Relaxed point defects in Lu2Ge2O7 (Fd-3m)

Each is one defect in a periodic cell, named by the atoms that it adds and removes. Nearby atoms may have rearranged, and its site needn't be the most stable one. Unless it was free, the lattice is the bulk crystal's, which may come from another functional.

Lu in place of one O atom (Ge16Lu17O55, charge -1), loosely relaxed in r2SCAN:
88
Lattice="0 9.8146 0 -9.8146 0 0 0 0 9.8146" pbc="T T T"
Lu -2.532 2.488 0.022
Lu -0.089 4.833 0.028
Ge -4.894 4.939 0.022
Ge -2.381 7.321 0.001
Lu -7.44 0.122 0.126
Ge -0.157 0.144 0.145
Ge -7.413 2.624 0.189
O -1.24 8.608 0.795
O -6.125 3.78 0.909
O -3.807 1.244 1.242
O -8.632 5.936 1.192
O -1.665 6.129 1.239
O -5.683 6.22 1.172
O -3.553 8.088 1.231
O -1.071 1.346 1.345
O -8.767 3.349 1.333
O -3.698 4.181 1.26
O -8.342 8.355 1.277
O -5.823 8.86 1.558
O -1.329 3.738 1.745
Lu -9.767 7.35 2.378
Ge -4.93 7.463 2.378
Lu -2.531 0.024 2.488
Ge -0.122 2.527 2.527
Lu -4.83 2.55 2.549
Lu -7.406 4.948 2.518
Ge -2.493 4.973 2.492
Ge -7.41 0.186 2.623
O -3.738 6.179 3.224
O -8.766 1.336 3.351
O -6.175 6.659 3.596
O -1.254 8.567 3.609
O -1.329 1.745 3.737
O -9.101 3.745 3.74
O -6.15 3.723 3.722
O -3.287 3.723 3.722
O -1.288 5.697 3.733
O -4.142 8.623 3.686
O -6.124 0.909 3.776
O -8.111 8.728 3.787
O -8.611 6.162 4.119
O -3.698 1.261 4.178
Lu -0.083 0.026 4.835
Ge -4.893 0.023 4.937
Lu -7.407 2.517 4.943
Lu -4.917 4.935 4.933
Ge -0.038 4.94 4.937
Ge -7.366 7.361 4.855
Lu -2.45 7.369 4.883
Ge -2.493 2.492 4.972
O -6.07 8.517 5.628
O -1.288 3.734 5.694
O -8.627 1.194 5.94
O -1.664 1.24 6.13
O -6.591 6.088 6.087
O -3.664 6.138 6.136
O -8.604 8.063 6.058
O -3.657 9.05 6.135
O -5.682 1.176 6.212
O -3.736 3.225 6.18
O -8.611 4.118 6.159
O -0.785 6.153 6.152
O -1.188 8.594 6.57
O -6.174 3.596 6.656
Lu -7.423 9.686 7.093
Ge -2.381 0.002 7.322
Lu -9.769 2.379 7.347
Lu -4.925 7.336 7.335
Ge -7.366 4.852 7.358
Lu -2.45 4.885 7.365
Ge -9.775 7.364 7.363
Ge -4.93 2.377 7.46
O -3.552 1.233 8.088
O -8.607 6.055 8.056
O -8.356 1.279 8.365
O -6.068 5.626 8.512
O -8.894 8.507 8.509
O -3.118 8.518 8.518
O -1.24 0.794 8.609
O -1.257 3.608 8.564
O -4.146 3.681 8.625
O -1.188 6.57 8.593
O -6.147 8.578 8.587
O -8.111 3.788 8.728
O -5.833 1.539 8.839
O -3.655 6.133 9.048
Lu -7.429 7.081 9.677
Lu -4.564 9.658 9.659

Lu in place of one O atom (Ge16Lu17O55, charge -3), loosely relaxed in r2SCAN:
88
Lattice="0 9.8146 0 -9.8146 0 0 0 0 9.8146" pbc="T T T"
Lu -7.392 0.234 0.039
Lu -0.118 4.895 0.023
Ge -4.876 4.96 0.006
Ge -2.36 7.334 0.011
Lu -4.488 9.58 0.043
Ge -0.12 0.183 0.127
Ge -7.56 2.715 0.169
O -5.652 1.432 0.406
O -6.247 3.882 0.821
O -1.202 8.628 0.773
O -8.58 5.991 1.145
O -5.652 6.231 1.144
O -1.67 6.11 1.243
O -8.416 8.438 1.16
O -3.488 1.194 1.325
O -3.78 4.17 1.317
O -3.488 8.059 1.321
O -0.947 1.316 1.387
O -8.799 3.469 1.389
O -5.881 8.731 1.608
O -1.366 3.702 1.732
Lu -5.006 2.403 2.214
Lu -9.738 7.365 2.35
Ge -4.908 7.41 2.414
Ge -0.122 2.526 2.549
Lu -7.423 4.935 2.516
Ge -2.526 4.91 2.509
Lu -2.458 0.035 2.616
Ge -7.449 0.169 2.554
O -3.729 6.157 3.239
O -8.769 1.319 3.354
O -6.139 3.638 3.587
O -6.186 6.595 3.582
O -1.211 8.481 3.647
O -6.116 0.864 3.669
O -3.287 3.702 3.743
O -1.303 5.665 3.724
O -4.121 8.592 3.704
O -8.132 8.68 3.696
O -1.329 1.74 3.772
O -9.119 3.723 3.766
O -8.635 6.136 4.088
O -3.684 1.214 4.192
Ge -7.386 7.341 4.802
Ge -4.91 0.025 4.904
Lu -0.134 0.023 4.862
Lu -7.347 2.466 4.913
Lu -4.929 4.814 4.903
Ge -0.08 4.919 4.941
Lu -2.468 7.318 4.892
Ge -2.55 2.489 4.99
O -6.069 8.486 5.533
O -1.31 3.711 5.711
O -8.669 1.186 5.902
O -8.69 8.059 5.947
O -5.783 1.131 6.113
O -1.714 1.238 6.148
O -3.704 6.094 6.124
O -6.642 6.209 6.106
O -0.816 6.163 6.144
O -3.772 3.211 6.21
O -8.697 4.15 6.172
O -3.697 9.042 6.158
O -6.269 3.781 6.354
O -1.226 8.611 6.582
Lu -7.418 9.582 6.948
Ge -7.393 4.919 7.28
Ge -9.795 7.389 7.337
Lu -4.888 7.363 7.326
Ge -2.439 0.03 7.357
Lu -9.654 2.391 7.38
Lu -2.492 4.816 7.357
Ge -5.15 2.419 7.584
O -8.582 6.138 8.041
O -7.925 1.372 8.137
O -3.647 1.147 8.222
O -8.86 8.576 8.404
O -6.061 5.623 8.47
O -3.072 8.499 8.524
O -6.086 8.685 8.548
O -1.202 0.845 8.575
O -1.189 3.611 8.551
O -1.162 6.58 8.607
O -8.209 3.846 8.654
O -3.947 3.8 8.707
O -3.684 6.226 9.064
Lu -7.373 7.156 9.669
Lu -2.513 2.469 9.784

Lu in place of one O atom (Ge16Lu17O55, charge +2, atomic moments summing to 0.9 μB), loosely relaxed in r2SCAN:
88
Lattice="0 9.8146 0 -9.8146 0 0 0 0 9.8146" pbc="T T T"
Ge -0.236 0.001 0
Lu -2.48 2.49 0.049
Ge -4.854 4.864 0.014
Lu -7.31 0.121 0.115
Lu -0.053 4.933 0.056
Ge -7.422 2.664 0.197
O -1.372 8.602 0.754
O -6.094 3.724 0.89
O -3.8 1.215 1.213
O -5.654 6.118 1.189
O -1.661 6.135 1.246
O -8.574 6.176 1.225
O -3.673 8.055 1.16
O -0.877 1.27 1.27
O -8.686 3.399 1.342
O -3.657 4.149 1.256
O -8.858 9.089 1.298
O -6.109 8.618 1.474
O -1.285 3.704 1.727
Lu -9.808 7.423 2.434
Ge -4.927 7.39 2.388
Lu -2.48 0.049 2.489
Ge -0.078 2.517 2.517
Lu -4.804 2.55 2.548
Lu -7.413 4.962 2.543
Ge -2.461 4.955 2.491
Ge -7.422 0.187 2.662
O -3.705 6.169 3.217
O -8.683 1.339 3.394
O -6.159 6.631 3.614
O -4.165 8.643 3.581
O -6.093 0.887 3.715
O -1.284 1.727 3.704
O -9.087 3.739 3.74
O -6.154 3.71 3.71
O -3.244 3.718 3.718
O -1.249 5.708 3.713
O -1.235 8.627 3.676
O -8.115 8.65 3.713
O -3.656 1.257 4.147
O -8.61 6.172 4.139
Ge -4.853 0.014 4.861
Lu -0.053 0.056 4.932
Lu -4.894 4.911 4.913
Ge -0.025 4.941 4.942
Ge -7.354 7.34 4.869
Lu -2.42 7.345 4.878
Lu -7.413 2.543 4.958
Ge -2.46 2.49 4.954
O -6.065 8.54 5.595
O -1.249 3.712 5.708
O -5.653 1.191 6.11
O -1.66 1.246 6.133
O -6.566 6.1 6.101
O -3.634 6.112 6.112
O -8.534 8.11 6.13
O -3.644 9.018 6.061
O -8.574 1.225 6.173
O -3.704 3.217 6.169
O -8.61 4.138 6.173
O -0.754 6.16 6.161
O -6.158 3.613 6.63
O -1.161 8.605 6.579
Lu -7.227 9.702 7.037
Ge -7.354 4.867 7.342
Lu -2.42 4.878 7.344
Lu -4.876 7.295 7.293
Ge -2.429 9.793 7.27
Lu -9.808 2.434 7.423
Ge -4.927 2.387 7.388
Ge -9.766 7.378 7.379
O -3.671 1.16 8.051
O -8.535 6.128 8.11
O -6.065 5.596 8.54
O -3.152 8.451 8.45
O -1.373 0.754 8.602
O -6.104 1.466 8.61
O -4.167 3.581 8.643
O -1.235 3.676 8.627
O -1.162 6.58 8.606
O -9.004 8.624 8.624
O -6.115 8.56 8.561
O -8.112 3.713 8.654
O -3.643 6.061 9.017
O -8.861 1.298 9.087
Lu -4.488 9.622 9.618
Lu -7.23 7.038 9.699
Ge -2.43 7.271 9.793

Lu in place of one O atom (Ge16Lu17O55, charge +4, atomic moments summing to 0.7 μB), loosely relaxed in r2SCAN:
88
Lattice="0 9.8146 0 -9.8146 0 0 0 0 9.8146" pbc="T T T"
Lu -7.375 0.014 0.013
Ge -0.265 0.05 0.049
Ge -7.436 2.714 0.008
Ge -4.846 4.861 0.003
Lu -2.485 2.516 0.051
Lu -0.08 4.939 0.061
O -6.11 3.653 0.841
O -1.331 8.591 0.788
O -3.776 1.225 1.224
O -5.658 6.136 1.18
O -1.679 6.141 1.248
O -8.578 6.176 1.22
O -3.718 8.073 1.162
O -0.908 1.281 1.281
O -8.614 3.315 1.3
O -3.667 4.15 1.257
O -8.809 9.204 1.418
O -6.214 8.775 1.574
O -1.245 3.716 1.711
Ge -4.897 7.354 2.428
Lu -2.486 0.051 2.514
Ge -0.052 2.496 2.496
Lu -7.42 4.931 2.534
Ge -2.448 4.943 2.486
Lu -0.022 7.38 2.461
Lu -4.788 2.551 2.551
Ge -7.436 0.008 2.714
O -3.695 6.148 3.226
O -8.614 1.3 3.314
O -6.168 6.625 3.597
O -4.156 8.627 3.593
O -6.109 0.841 3.652
O -1.246 1.711 3.715
O -9.081 3.709 3.709
O -6.144 3.702 3.702
O -3.217 3.703 3.703
O -1.235 5.706 3.701
O -1.237 8.62 3.685
O -8.163 8.58 3.772
O -3.667 1.257 4.15
O -8.597 6.13 4.142
Ge -4.846 0.003 4.861
Lu -0.081 0.062 4.938
Lu -7.421 2.534 4.93
Ge -2.448 2.487 4.942
Lu -4.878 4.902 4.901
Ge -0.024 4.928 4.928
Ge -7.354 7.291 4.888
Lu -2.411 7.336 4.891
O -6.065 8.529 5.568
O -1.234 3.701 5.705
O -5.658 1.18 6.135
O -1.679 1.248 6.14
O -3.694 3.227 6.148
O -8.597 4.142 6.13
O -6.537 6.098 6.098
O -3.64 6.114 6.113
O -3.645 9.017 6.08
O -8.579 1.221 6.176
O -0.757 6.156 6.156
O -8.525 8.086 6.161
O -6.168 3.597 6.624
O -1.15 8.62 6.602
Lu -7.23 9.667 6.967
Ge -7.353 4.888 7.291
Lu -2.412 4.892 7.336
Lu -4.835 7.31 7.31
Ge -2.434 9.803 7.287
Ge -4.897 2.429 7.353
Lu -0.022 2.461 7.379
Ge -9.78 7.374 7.374
O -3.717 1.163 8.071
O -8.526 6.16 8.086
O -6.064 5.568 8.529
O -3.141 8.493 8.493
O -1.331 0.788 8.59
O -4.156 3.593 8.627
O -1.237 3.685 8.619
O -8.163 3.772 8.58
O -1.151 6.602 8.62
O -6.125 8.572 8.571
O -8.972 8.691 8.691
O -6.213 1.574 8.773
O -3.645 6.08 9.016
O -8.81 1.418 9.202
Lu -7.23 6.967 9.665
Lu -4.505 9.661 9.659
Ge -2.434 7.287 9.803

Lu in place of one O atom (Ge16Lu17O55, charge -2, atomic moments summing to 0.8 μB), loosely relaxed in r2SCAN:
88
Lattice="0 9.8146 0 -9.8146 0 0 0 0 9.8146" pbc="T T T"
Ge -4.844 5.003 0.006
Ge -2.352 7.323 0.014
Lu -0.06 4.67 0.116
Lu -4.573 9.603 0.063
Lu -7.516 0.072 0.175
Ge -0.209 0.168 0.161
O -5.961 1.484 0.511
O -1.224 8.596 0.8
O -6.157 3.93 0.857
O -5.611 6.334 1.062
O -8.619 5.877 1.169
O -1.664 6.091 1.233
O -8.379 8.274 1.167
O -3.62 1.213 1.309
O -8.675 3.079 1.267
O -3.703 4.171 1.258
O -3.524 8.083 1.295
O -1.057 1.291 1.398
O -1.303 3.7 1.741
O -5.862 8.845 1.701
Lu -5.005 2.473 2.303
Lu -9.761 7.319 2.364
Ge -4.931 7.436 2.414
Ge -0.076 2.466 2.505
Lu -7.501 4.75 2.47
Ge -2.504 4.923 2.488
Lu -2.507 0.044 2.612
Ge -7.49 0.174 2.667
O -3.736 6.162 3.21
O -8.775 1.323 3.496
O -6.198 6.596 3.551
O -1.213 8.528 3.647
O -6.146 0.893 3.722
O -6.155 3.639 3.666
O -9.141 3.744 3.679
O -3.289 3.705 3.704
O -1.315 5.681 3.723
O -4.135 8.588 3.743
O -8.173 8.661 3.73
O -1.328 1.728 3.761
O -8.636 6.127 4.081
O -3.716 1.242 4.199
Ge -7.397 7.335 4.791
Ge -4.923 0.035 4.932
Lu -0.138 0.03 4.92
Lu -4.938 4.907 4.86
Ge -0.069 4.928 4.908
Lu -2.464 7.34 4.881
Lu -7.377 2.464 4.961
Ge -2.522 2.499 4.958
O -6.119 8.522 5.579
O -1.277 3.713 5.704
O -6.605 6.18 6.04
O -8.672 8.079 5.983
O -8.661 1.179 6.062
O -8.643 4.138 6.08
O -3.703 6.13 6.124
O -0.803 6.167 6.132
O -5.787 1.162 6.173
O -1.737 1.258 6.168
O -3.732 3.262 6.169
O -3.728 9.069 6.193
O -6.201 3.764 6.411
O -1.264 8.611 6.594
Lu -7.424 9.586 7.038
Ge -7.395 4.95 7.222
Ge -9.81 7.407 7.344
Lu -4.887 7.376 7.343
Ge -2.465 0.042 7.374
Lu -9.698 2.446 7.406
Ge -4.988 2.52 7.429
Lu -2.436 4.909 7.361
O -8.534 6.202 7.95
O -3.693 1.182 8.243
O -7.912 1.442 8.422
O -6.038 5.629 8.432
O -8.917 8.634 8.414
O -1.225 0.86 8.59
O -1.256 3.608 8.551
O -4.002 3.792 8.642
O -8.253 3.885 8.553
O -1.143 6.574 8.607
O -3.115 8.538 8.573
O -6.147 8.646 8.625
O -3.635 6.202 9.026
Ge -6.745 2.768 9.153
Lu -7.404 6.999 9.649
Lu -2.549 2.481 9.809

Lu in place of one Ge atom (Ge15Lu17O56, charge -1), loosely relaxed in r2SCAN:
88
Lattice="0 9.8146 0 -9.8146 0 0 0 0 9.8146" pbc="T T T"
Lu -9.809 0.006 0.005
Lu -4.913 0 -0.001
Lu -0.005 4.904 0.002
Ge -2.473 7.341 0.033
O -6.136 3.681 0.777
O -1.337 8.473 0.96
O -6.625 1.207 1.206
O -3.708 1.225 1.223
O -8.609 3.19 1.205
O -3.699 4.132 1.236
O -8.59 6.107 1.224
O -5.683 6.117 1.235
O -1.711 6.075 1.207
O -3.738 8.104 1.208
O -0.971 1.342 1.341
O -8.47 8.846 1.339
O -1.208 3.74 1.709
O -6.073 8.608 1.709
Lu -4.922 2.445 2.443
Lu -7.369 4.891 2.443
Ge -0.036 2.474 2.473
Ge -2.462 4.907 2.459
Lu -9.809 7.349 2.464
Ge -4.909 7.354 2.459
Ge -7.34 9.779 2.473
Lu -2.473 9.81 2.457
O -8.61 1.205 3.188
O -3.681 6.134 3.235
O -6.136 0.779 3.679
O -1.208 1.71 3.74
O -9.036 3.679 3.678
O -6.134 3.68 3.679
O -3.239 3.679 3.677
O -1.238 5.683 3.696
O -6.137 6.577 3.677
O -8.107 8.606 3.738
O -4.132 8.575 3.697
O -1.228 8.588 3.7
O -3.699 1.237 4.131
O -8.577 6.116 4.131
Ge -4.908 -0.001 4.905
Lu -0.004 0.005 4.904
Lu -7.37 2.445 4.89
Ge -2.462 2.462 4.905
Lu -4.908 4.909 4.907
Ge -0.001 4.906 4.905
Ge -7.355 7.354 4.906
Lu -2.447 7.367 4.923
O -1.24 3.699 5.681
O -6.117 8.576 5.68
O -8.59 1.226 6.107
O -5.682 1.237 6.116
O -1.712 1.209 6.074
O -3.682 3.236 6.133
O -8.578 4.133 6.115
O -6.578 6.135 6.134
O -3.68 6.134 6.134
O -0.778 6.134 6.133
O -8.606 8.106 6.075
O -3.681 9.037 6.134
O -6.136 3.679 6.576
O -1.209 8.607 6.62
Ge -2.474 0.034 7.34
Lu -0.001 2.465 7.347
Ge -9.782 7.34 7.339
Lu -7.354 9.809 7.343
Ge -4.909 2.461 7.353
Ge -7.355 4.907 7.352
Lu -2.445 4.924 7.367
Lu -4.889 7.369 7.367
O -3.74 1.208 8.103
O -8.606 6.076 8.104
O -1.34 0.96 8.474
O -8.857 8.475 8.474
O -6.074 1.71 8.606
O -8.106 3.74 8.606
O -4.132 3.699 8.574
O -1.229 3.702 8.587
O -6.117 5.682 8.574
O -1.209 6.621 8.604
O -6.114 8.585 8.586
O -3.194 8.607 8.606
O -8.472 1.342 8.845
O -3.681 6.136 9.035
Ge -7.34 2.474 9.778
Lu -2.47 2.462 9.81
Ge -4.907 4.907 9.812
Lu -7.357 7.342 9.806

Ge in place of one O atom (Ge17Lu16O55, charge +2), loosely relaxed in r2SCAN:
88
Lattice="0 9.8146 0 -9.8146 0 0 0 0 9.8146" pbc="T T T"
Lu -2.503 2.475 0.02
Ge -4.882 4.908 0.003
Lu -0.041 4.95 0.018
Ge -7.325 0.339 0.319
O -1.308 8.572 0.792
O -6.092 3.663 0.86
O -3.806 1.203 1.201
O -0.848 1.24 1.24
O -3.672 4.155 1.241
O -5.682 6.149 1.207
O -1.681 6.135 1.231
O -8.574 6.178 1.211
O -3.724 8.099 1.176
O -8.617 3.304 1.261
O -8.709 9.135 1.271
O -1.251 3.688 1.695
O -6.195 8.612 1.769
Lu -2.503 0.022 2.473
Lu -4.767 2.545 2.543
Ge -0.04 2.475 2.474
Ge -2.446 4.93 2.464
Lu -7.385 4.954 2.5
Lu -0.025 7.343 2.462
Ge -4.917 7.358 2.458
Ge -7.386 9.797 2.718
O -3.682 6.143 3.21
O -8.613 1.259 3.295
O -4.137 8.607 3.648
O -6.095 0.857 3.652
O -1.249 1.694 3.688
O -9.064 3.691 3.695
O -6.149 3.681 3.68
O -3.214 3.695 3.695
O -1.218 5.693 3.678
O -6.142 6.586 3.679
O -8.194 8.568 3.747
O -1.23 8.617 3.661
O -8.586 6.135 4.148
O -3.673 1.242 4.152
Ge -4.883 0.004 4.903
Lu -7.385 2.5 4.95
Ge -2.446 2.464 4.929
Lu -4.909 4.897 4.899
Ge -0.004 4.914 4.916
Ge -7.358 7.334 4.928
Lu -2.424 7.346 4.878
Lu -0.044 0.019 4.95
O -6.132 8.595 5.605
O -1.22 3.678 5.694
O -5.682 1.207 6.142
O -1.682 1.23 6.134
O -3.682 3.209 6.143
O -8.587 4.146 6.138
O -6.552 6.124 6.125
O -3.594 6.056 6.057
O -0.754 6.136 6.136
O -3.667 9.014 6.097
O -8.573 1.21 6.174
O -8.554 8.12 6.171
O -6.142 3.678 6.585
O -1.209 8.592 6.571
Lu -0.023 2.461 7.345
Ge -7.357 4.926 7.337
Lu -2.425 4.876 7.348
Lu -4.823 7.262 7.256
Lu -7.292 9.72 7.293
Ge -2.461 9.8 7.306
Ge -4.918 2.458 7.356
Ge -9.812 7.362 7.363
O -3.727 1.175 8.096
O -8.556 6.168 8.12
O -5.99 8.418 8.42
O -3.156 8.526 8.526
O -1.313 0.791 8.573
O -6.195 1.771 8.606
O -4.137 3.649 8.607
O -8.189 3.744 8.573
O -1.229 3.662 8.618
O -6.132 5.607 8.595
O -1.21 6.57 8.592
O -9.107 8.613 8.618
O -3.666 6.099 9.013
O -8.72 1.267 9.123
Lu -4.709 9.643 9.643
Lu -7.295 7.297 9.721
Ge -7.38 2.72 9.81
Ge -2.46 7.308 9.8
Ge -0.216 9.794 9.793

Ge in place of one O atom (Ge17Lu16O55, charge +4), loosely relaxed in r2SCAN:
88
Lattice="0 9.8146 0 -9.8146 0 0 0 0 9.8146" pbc="T T T"
Lu -2.464 2.503 0.021
Ge -4.877 4.923 0.01
Lu -0.087 4.926 0.009
Ge -2.439 7.307 0.006
Ge -7.16 0.328 0.327
O -6.101 3.657 0.833
O -1.236 8.55 0.8
O -8.493 9.096 1.128
O -3.72 1.246 1.245
O -0.768 1.203 1.204
O -8.565 3.201 1.198
O -3.672 4.156 1.24
O -8.62 6.116 1.235
O -1.693 6.111 1.232
O -5.692 6.153 1.215
O -3.68 8.11 1.214
O -1.226 3.669 1.675
O -6.154 8.639 1.779
Ge -0.009 2.437 2.437
Lu -2.464 0.022 2.5
Lu -7.384 4.924 2.508
Ge -2.452 4.91 2.465
Ge -4.902 7.35 2.476
Lu -0.08 7.254 2.505
Lu -4.758 2.555 2.555
Ge -7.357 9.689 2.774
O -8.563 1.199 3.201
O -3.686 6.131 3.234
O -6.1 0.834 3.655
O -1.226 1.675 3.669
O -9.056 3.657 3.655
O -6.125 3.697 3.696
O -3.207 3.691 3.691
O -1.232 5.672 3.677
O -6.155 6.593 3.682
O -8.238 8.505 3.739
O -4.139 8.6 3.684
O -1.252 8.571 3.678
O -8.591 6.095 4.146
O -3.671 1.24 4.155
Ge -4.876 0.011 4.921
Lu -0.089 0.009 4.925
Lu -7.384 2.509 4.923
Ge -2.452 2.465 4.91
Lu -4.912 4.93 4.929
Ge -0.019 4.897 4.896
Ge -7.379 7.299 4.929
Lu -2.479 7.353 4.917
O -6.157 8.596 5.64
O -1.233 3.677 5.671
O -8.62 1.236 6.115
O -1.693 1.232 6.111
O -3.686 3.234 6.131
O -8.592 4.146 6.095
O -0.791 6.125 6.126
O -8.584 8.1 6.148
O -5.691 1.214 6.151
O -6.566 6.155 6.155
O -3.732 6.183 6.182
O -3.71 9.038 6.158
O -6.155 3.683 6.592
O -1.23 8.593 6.562
Lu -7.38 9.733 7.142
Ge -2.44 0.007 7.307
Ge -4.903 2.477 7.349
Lu -0.08 2.505 7.256
Ge -7.379 4.929 7.299
Ge -0.034 7.347 7.347
Lu -2.479 4.917 7.352
Lu -4.93 7.378 7.378
O -3.681 1.213 8.109
O -8.584 6.148 8.099
O -1.237 0.801 8.55
O -8.237 3.74 8.506
O -3.15 8.546 8.546
O -6.155 1.782 8.636
O -4.14 3.685 8.599
O -1.252 3.679 8.571
O -6.157 5.643 8.595
O -1.231 6.562 8.593
O -9.102 8.582 8.582
O -6.298 8.819 8.818
O -3.71 6.159 9.038
O -8.494 1.127 9.094
Ge -7.356 2.774 9.689
Lu -7.382 7.143 9.732
Lu -4.521 9.711 9.712
Ge -0.155 9.761 9.761

Ge in place of one O atom (Ge17Lu16O55, charge +6), loosely relaxed in r2SCAN:
88
Lattice="0 9.8146 0 -9.8146 0 0 0 0 9.8146" pbc="T T T"
Lu -2.467 2.515 0.012
Lu -0.126 4.919 0.02
Ge -7.24 0.094 0.105
O -1.25 8.545 0.788
O -6.171 3.83 0.851
O -0.782 1.209 1.206
O -8.589 3.213 1.249
O -3.702 4.18 1.236
O -8.625 6.11 1.211
O -1.703 6.108 1.226
O -5.689 6.325 1.155
O -3.685 8.103 1.222
O -8.515 9.148 1.161
O -3.651 1.267 1.269
O -6.149 9.448 1.523
O -1.238 3.665 1.659
Ge -0.043 2.442 2.441
Lu -2.464 0.014 2.515
Lu -4.771 2.55 2.547
Lu -7.404 4.938 2.528
Ge -2.435 4.886 2.456
Ge -4.784 7.263 2.49
Lu -0.076 7.259 2.486
Ge -7.397 9.792 2.821
O -8.579 1.255 3.205
O -3.651 6.092 3.269
O -6.152 6.632 3.606
O -4.21 8.623 3.623
O -1.234 1.659 3.664
O -9.071 3.659 3.657
O -6.131 3.699 3.697
O -3.197 3.66 3.658
O -1.218 5.66 3.661
O -8.181 8.495 3.691
O -1.245 8.557 3.675
O -6.164 0.852 3.819
O -8.591 6.096 4.133
O -3.7 1.239 4.179
Ge -4.884 0.001 4.945
Lu -0.126 0.019 4.921
Lu -7.406 2.529 4.934
Ge -2.433 2.458 4.884
Lu -4.892 4.914 4.911
Ge -0.015 4.89 4.887
Ge -7.362 7.272 4.895
Lu -2.43 7.335 4.932
O -6.143 8.554 5.643
O -1.217 3.662 5.657
O -8.625 1.213 6.106
O -1.705 1.228 6.108
O -3.646 3.274 6.09
O -8.59 4.134 6.094
O -6.551 6.103 6.101
O -0.8 6.117 6.116
O -8.596 8.053 6.101
O -3.686 9.017 6.127
O -3.714 6.166 6.163
O -5.691 1.157 6.324
O -6.148 3.61 6.624
O -1.211 8.592 6.566
Lu -7.439 9.634 7.053
Ge -4.78 2.494 7.255
Lu -0.074 2.487 7.256
Ge -7.361 4.894 7.269
Lu -2.428 4.936 7.333
Ge -0.035 7.332 7.333
Ge -2.438 9.806 7.299
Lu -4.886 7.36 7.358
O -3.69 1.223 8.104
O -8.597 6.097 8.054
O -1.25 0.79 8.543
O -8.172 3.682 8.488
O -6.14 5.646 8.549
O -3.155 8.53 8.529
O -4.215 3.621 8.623
O -1.245 3.675 8.555
O -1.212 6.565 8.591
O -9.07 8.584 8.586
O -6.302 8.778 8.773
O -3.685 6.127 9.015
O -8.503 1.155 9.141
O -6.145 1.515 9.524
Lu -7.435 7.051 9.631
Lu -4.468 9.739 9.744
Ge -7.401 2.818 9.798
Ge -4.886 4.947 9.813
Ge -2.437 7.299 9.805
Ge -0.192 9.774 9.772

Ge in place of one O atom (Ge17Lu16O55, charge -2), loosely relaxed in r2SCAN:
88
Lattice="0 9.8146 0 -9.8146 0 0 0 0 9.8146" pbc="T T T"
Ge -0.079 0.004 0.004
Lu -2.401 2.503 0.016
Lu -7.339 7.634 0.16
O -1.403 8.64 0.733
Ge -6.642 0.799 0.847
O -6.171 3.779 0.76
O -3.555 1.216 1.185
O -0.744 1.257 1.243
O -3.694 4.123 1.214
O -5.645 6.128 1.195
O -1.686 6.134 1.228
O -8.556 6.179 1.206
O -3.764 8.092 1.153
O -8.695 3.394 1.26
O -8.897 8.897 1.336
O -1.284 3.672 1.696
O -6.342 8.312 1.99
Lu -4.915 2.378 2.377
Lu -7.331 4.929 2.418
Ge -2.476 4.891 2.447
Lu -2.431 0.01 2.477
Ge -0.024 2.49 2.487
Ge -4.925 7.316 2.469
Lu -0.041 7.301 2.476
Ge -7.519 9.768 2.649
O -3.664 6.137 3.204
O -8.709 1.261 3.403
O -1.299 1.704 3.648
O -6.145 3.614 3.618
O -4.115 8.579 3.638
O -9.067 3.705 3.7
O -3.241 3.701 3.689
O -1.254 5.66 3.688
O -6.114 6.467 3.744
O -1.22 8.586 3.705
O -6.186 0.753 3.792
O -8.24 8.568 3.808
O -3.701 1.222 4.114
O -8.608 6.14 4.141
Lu -4.921 4.846 4.849
Lu -7.333 2.41 4.923
Ge -2.475 2.454 4.876
Ge -0.01 4.911 4.911
Ge -7.358 7.336 4.935
Lu -2.467 7.35 4.885
Ge -4.914 9.792 4.9
Lu -9.797 9.774 4.992
O -6.067 8.501 5.626
O -1.254 3.69 5.655
O -5.644 1.197 6.127
O -1.667 1.231 6.112
O -3.666 3.217 6.117
O -8.611 4.137 6.144
O -6.614 6.117 6.13
O -3.668 6.068 6.066
O -0.77 6.139 6.138
O -3.627 9.025 6.055
O -8.551 1.202 6.177
O -8.552 8.12 6.184
O -6.126 3.717 6.492
O -1.18 8.588 6.58
Ge -4.908 2.474 7.303
Lu -0.03 2.472 7.301
Ge -7.359 4.923 7.345
Lu -2.457 4.896 7.345
Lu -4.962 7.262 7.275
Ge -2.438 9.789 7.296
Ge -9.771 7.362 7.371
Lu -7.351 0.139 7.62
O -3.693 1.197 8.032
O -8.57 6.151 8.125
O -6.22 1.883 8.39
O -3.164 8.428 8.41
O -6.073 5.624 8.509
O -6.014 8.507 8.504
O -1.382 0.73 8.63
O -4.102 3.653 8.569
O -1.201 3.715 8.573
O -8.2 3.764 8.568
O -1.192 6.588 8.592
O -9.052 8.609 8.625
O -8.875 1.321 8.892
O -3.638 6.07 9.019
Lu -4.531 9.706 9.586
Ge -7.495 2.618 9.796
Ge -4.911 4.901 9.79
Lu -9.785 4.993 9.771
Ge -2.467 7.321 9.787
